Relaxed surfaces of RuOsSi4 (Cmce)

Miller indices refer to the conventional cell with roughly a = 10.2 Å, b = 8.1 Å, c = 8.2 Å. A slab's termination, or an adsorbate's site, needn't be the most stable one. Unless it was free, the lattice is the bulk crystal's, which may come from another functional.

A (110) slab (8 Os, 8 Ru and 32 Si atoms), relaxed in r2SCAN:
48
Lattice="6.487 0 0 0 8.1978 0 0 0 26.1042" pbc="T T F"
Si 6.375 1.791 7.444
Si 3.195 0.479 7.501
Si 3.521 4.557 7.672
Si 0.38 6.34 7.879
Os 2.059 2.575 7.979
Ru 5.901 4.049 8.168
Ru 5.319 8.151 8.547
Si 4.368 2.254 8.746
Os 2.684 6.643 8.695
Si 1.18 0.36 8.95
Si 1.49 4.571 9.266
Si 4.897 5.897 9.399
Si 2.34 2.255 10.363
Si 5.747 3.643 10.506
Si 6.018 7.728 10.82
Si 2.856 5.94 11.003
Os 4.562 1.508 11.087
Ru 1.907 0.004 11.253
Ru 1.351 4.097 11.686
Si 0.398 1.838 11.914
Os 5.174 5.604 11.868
Si 3.709 3.64 12.111
Si 3.989 7.739 12.456
Si 0.918 6.358 12.562
Si 4.856 1.84 13.542
Si 1.785 0.459 13.648
Si 2.065 4.557 13.993
Os 0.6 2.594 14.237
Si 5.376 6.36 14.19
Ru 4.423 4.101 14.419
Ru 3.868 8.193 14.852
Os 1.212 6.69 15.017
Si 2.918 2.258 15.101
Si 6.243 0.47 15.284
Si 0.027 4.554 15.598
Si 3.434 5.943 15.741
Si 0.877 2.301 16.705
Si 4.285 3.627 16.838
Si 4.594 7.838 17.154
Os 3.09 1.555 17.409
Si 1.406 5.944 17.359
Ru 0.455 0.047 17.557
Ru 6.361 4.148 17.937
Os 3.716 5.623 18.126
Si 5.394 1.858 18.226
Si 2.253 3.641 18.433
Si 2.58 7.719 18.603
Si 5.886 6.407 18.661

A (101) slab (16 Os, 16 Ru and 64 Si atoms), relaxed in r2SCAN:
96
Lattice="8.092 0 0 0 13.0402 0 0 0 26.2477" pbc="T T F"
Si 1.792 1.337 7.445
Si 6.3 7.857 7.445
Si 0.489 4.729 7.531
Si 7.603 11.249 7.531
Si 4.479 5.06 7.688
Si 3.613 11.58 7.688
Si 6.299 1.887 8.001
Os 2.541 3.55 8.002
Si 1.793 8.407 8.001
Os 5.551 10.07 8.002
Ru 4.036 0.919 8.197
Ru 4.056 7.439 8.197
Ru 8.08 0.324 8.596
Ru 0.012 6.844 8.596
Si 2.275 5.926 8.728
Si 5.817 12.446 8.728
Os 6.566 4.203 8.776
Os 1.526 10.723 8.776
Si 0.38 2.715 8.984
Si 7.711 9.235 8.984
Si 4.49 3.03 9.308
Si 3.601 9.55 9.308
Si 5.862 6.428 9.49
Si 2.23 12.948 9.49
Si 2.261 3.875 10.392
Si 5.831 10.395 10.392
Si 4.459 0.807 10.55
Si 3.633 7.327 10.55
Si 0.398 1.053 10.87
Si 7.694 7.573 10.87
Si 5.866 4.413 11.101
Os 1.55 6.11 11.117
Si 2.226 10.933 11.101
Os 6.542 12.63 11.117
Ru 0.023 3.461 11.309
Ru 8.069 9.981 11.309
Ru 4.058 2.908 11.753
Ru 4.034 9.428 11.753
Os 2.505 0.254 11.941
Os 5.587 6.774 11.941
Si 6.297 1.941 11.958
Si 1.795 8.461 11.958
Si 3.644 5.307 12.181
Si 4.448 11.827 12.181
Si 7.693 5.565 12.505
Si 0.399 12.085 12.505
Si 1.816 2.508 12.655
Si 6.276 9.028 12.655
Si 1.816 6.433 13.593
Si 6.276 12.953 13.593
Si 7.693 3.376 13.743
Si 0.399 9.896 13.743
Si 3.644 3.634 14.067
Si 4.448 10.154 14.067
Si 1.795 0.479 14.289
Os 5.587 2.167 14.307
Si 6.297 6.999 14.289
Os 2.505 8.687 14.307
Ru 4.058 6.033 14.495
Ru 4.034 12.553 14.495
Ru 0.023 5.479 14.939
Ru 8.069 12 14.939
Os 1.55 2.831 15.131
Si 5.866 4.528 15.147
Os 6.542 9.351 15.131
Si 2.226 11.048 15.147
Si 7.694 1.367 15.378
Si 0.398 7.887 15.378
Si 3.633 1.614 15.698
Si 4.459 8.134 15.698
Si 2.261 5.066 15.855
Si 5.831 11.586 15.855
Si 5.862 2.512 16.758
Si 2.23 9.032 16.758
Si 4.49 5.911 16.94
Si 3.601 12.431 16.94
Si 0.38 6.226 17.264
Si 7.711 12.746 17.264
Si 2.275 3.015 17.52
Os 6.566 4.738 17.472
Si 5.817 9.535 17.52
Os 1.526 11.258 17.472
Ru 0.012 2.096 17.651
Ru 8.08 8.617 17.651
Ru 4.056 1.502 18.051
Ru 4.036 8.022 18.051
Si 1.793 0.534 18.246
Os 2.541 5.39 18.246
Si 6.299 7.054 18.246
Os 5.551 11.91 18.246
Si 4.479 3.88 18.56
Si 3.613 10.4 18.56
Si 0.489 4.211 18.717
Si 7.603 10.731 18.717
Si 6.3 1.084 18.803
Si 1.792 7.604 18.803

A (211) slab (24 Os, 24 Ru and 96 Si atoms), relaxed in r2SCAN:
144
Lattice="11.5188 0 0 -0.1497 15.3462 0 0 0 24.9063" pbc="T T F"
Os 0.027 1.657 7.357
Si 10.396 3.744 7.44
Si 1.341 3.772 7.392
Si 1.249 7.64 7.518
Si 4.31 7.637 7.549
Ru 5.65 13.889 7.523
Ru 11.377 13.985 7.549
Si 1.924 0.162 7.603
Si 9.636 0.209 7.61
Si 6.611 11.654 7.588
Si 10.472 11.745 7.615
Si 3.745 4.152 7.779
Si 6.64 8.007 7.82
Si 10.406 8.036 7.788
Os 0.517 9.926 7.805
Os 5.012 9.9 7.826
Si 4.332 0.529 7.921
Si 7.5 4.205 7.883
Si 1.485 12.212 7.902
Si 7.069 0.566 7.965
Ru 5.629 5.706 7.992
Ru -0.047 5.781 8.024
Si 3.955 12.14 7.996
Os 5.672 2.631 8.163
Os 8.52 11.518 9.095
Si 10.175 2.028 9.315
Si 1.272 2.062 9.348
Ru 2.778 8.407 9.275
Ru 8.521 8.407 9.289
Si 7.189 13.628 9.28
Si 9.764 13.663 9.255
Si 3.762 6.118 9.442
Si 7.57 6.17 9.385
Si 6.659 9.994 9.522
Si 10.395 9.976 9.502
Os 9.262 4.31 9.564
Si 7.546 2.446 9.682
Si 3.814 2.461 9.715
Os 2.088 4.338 9.69
Si 0.821 14.057 9.693
Si 4.611 14.058 9.668
Si 10.13 6.587 9.833
Ru 2.857 0.236 9.946
Ru 8.6 0.268 9.928
Si 1.188 6.615 9.882
Si 4.032 10.435 9.933
Si 1.459 10.452 9.884
Os 2.72 12.561 10.14
Os 5.69 5.939 10.973
Si 4.347 8.073 11.131
Ru 5.698 2.882 11.238
Ru 11.429 2.885 11.241
Si 6.911 8.089 11.154
Si 7.188 11.874 11.215
Si 9.782 11.914 11.221
Si 0.947 0.629 11.4
Si 4.756 0.623 11.393
Si 3.799 4.423 11.43
Si 7.586 4.421 11.407
Si 1.751 8.543 11.538
Os 6.311 14.148 11.522
Os 10.61 14.188 11.548
Si 9.47 8.548 11.552
Si 0.796 12.343 11.642
Si 4.603 12.34 11.641
Ru 11.368 10.087 11.746
Si 7.298 1.085 11.806
Si 9.853 1.113 11.824
Si 10.115 4.887 11.793
Ru 5.614 10.081 11.773
Si 1.177 4.903 11.858
Os 11.367 7.034 11.955
Os 2.844 0.421 12.951
Si 1.516 2.552 13.049
Si 4.096 2.568 13.113
Si 4.359 6.342 13.082
Si 6.914 6.37 13.1
Ru 8.448 12.721 13.134
Ru 2.694 12.714 13.16
Si 1.747 10.458 13.265
Si 9.459 10.461 13.265
Os 3.452 8.613 13.359
Os 7.751 8.653 13.385
Si 0.792 14.258 13.369
Si 4.592 14.253 13.355
Si 6.625 3.034 13.5
Si 10.412 3.032 13.476
Si 1.745 6.826 13.506
Si 9.455 6.832 13.514
Ru 2.782 4.57 13.665
Ru 8.514 4.573 13.668
Si 4.28 10.887 13.685
Si 6.874 10.927 13.692
Si 7.151 14.712 13.752
Si 9.715 14.729 13.775
Os 8.522 1.516 13.934
Os 11.341 10.24 14.766
Si 1.505 0.84 15.024
Ru 5.612 7.187 14.978
Ru 11.354 7.219 14.96
Si 1.084 12.349 15.022
Si 10.029 12.367 14.973
Si 4.082 0.868 15.074
Os 0.605 3.117 15.216
Si 6.666 5.008 15.225
Si 10.397 4.994 15.192
Si 1.722 8.744 15.213
Si 9.451 8.743 15.239
Os 4.95 3.145 15.343
Si 3.667 12.825 15.404
Si 7.403 12.807 15.384
Si 6.641 1.285 15.522
Si 10.449 1.337 15.465
Si 1.42 5.393 15.558
Si 4.036 5.427 15.591
Si 6.873 9.174 15.626
Ru 5.54 14.394 15.617
Ru 11.283 14.394 15.631
Si 4.298 9.138 15.652
Os 5.542 11.283 15.811
Os 8.54 4.824 16.743
Ru 2.74 1.674 16.882
Ru 8.583 1.749 16.914
Si 7.143 6.889 16.941
Si 10.107 10.661 16.91
Si 6.711 3.25 17.023
Si 9.88 6.925 16.985
Si 1.058 10.589 17.004
Si 10.466 3.303 17.127
Os 2.026 12.875 17.101
Os 9.05 12.901 17.08
Si 3.656 14.765 17.118
Si 7.422 14.794 17.086
Si 4.575 7.246 17.296
Si 0.769 7.293 17.304
Si 3.59 11.057 17.291
Si 7.45 11.147 17.319
Ru 2.685 8.816 17.357
Ru 8.412 8.912 17.383
Si 1.294 15.161 17.388
Si 9.752 15.164 17.358
Si 1.351 3.683 17.515
Si 3.816 3.711 17.466
Os 2.666 5.798 17.549

A (201) slab (12 Os, 12 Ru and 48 Si atoms), relaxed in r2SCAN with the first 27 atoms held:
72
Lattice="8.092 0 0 -4.046 9.6392 0 0 0 26.8711" pbc="T T F"
Os 6.564 0.359 11.036
Si 2.246 7.496 11.021
Ru 0 6.645 11.522
Si 3.631 3.884 11.695
Si -3.631 8.675 11.741
Si -0.415 4.238 11.914
Si 0.415 9.029 11.96
Ru 4.046 6.268 12.132
Os 1.528 2.916 12.618
Si 1.8 5.418 12.634
Si 2.246 0.561 12.693
Si -1.8 6.199 13.118
Si 5.846 1.343 13.177
Os 5.574 3.845 13.193
Ru 0 0.492 13.679
Si 3.631 2.522 13.897
Si 0.415 7.37 13.851
Si -0.415 2.876 14.116
Si 4.461 7.724 14.07
Ru 4.046 0.115 14.288
Si 1.8 4.047 14.849
Os 2.518 6.402 14.774
Si 2.246 8.903 14.79
Si 1.8 0.046 15.274
Si -1.8 4.829 15.333
Os -1.528 7.33 15.349
Ru 4.046 3.978 15.835
Ru 4.1 9.356 7.364
Si 3.83 1.55 7.595
Si 0.133 2.217 7.612
Si -0.513 6.611 7.586
Si 3.64 6.993 7.699
Ru 0.012 8.941 7.928
Si -2.245 8.17 8.324
Si 6.313 3.356 8.409
Os 5.569 5.64 8.432
Si 1.718 3.94 8.642
Si 2.259 8.916 8.764
Os 1.543 6.546 8.855
Ru 4.042 3.153 9.28
Si 0.439 0.455 9.528
Si -0.329 5.153 9.599
Si 4.505 0.741 9.777
Si 3.56 5.536 9.772
Ru -0.01 2.773 10.073
Si 2.239 1.97 10.453
Si -2.253 6.744 10.542
Os -1.519 9.093 10.491
Si 5.844 2.711 10.945
Si -0.408 1.178 16.03
Si 0.422 6.022 16.068
Si 3.633 1.548 16.254
Si 4.479 6.348 16.311
Ru -0.001 3.589 16.447
Os 5.593 0.263 16.868
Si 5.824 2.739 16.968
Si 2.267 7.586 16.973
Si 2.276 3.488 17.35
Os 1.525 1.161 17.532
Si -2.216 8.331 17.567
Ru 0.018 7.478 17.956
Si 4.368 4.619 18.257
Si 0.275 5.114 18.398
Si 3.571 9.486 18.436
Si 3.677 0.234 18.455
Ru 4.086 7.071 18.558
Os 6.511 3.714 19.002
Si -1.827 6.173 19.031
Si 0.621 2.722 19.135
Si 5.807 1.342 19.199
Si 1.846 6.821 19.319
Os 2.309 4.494 19.472
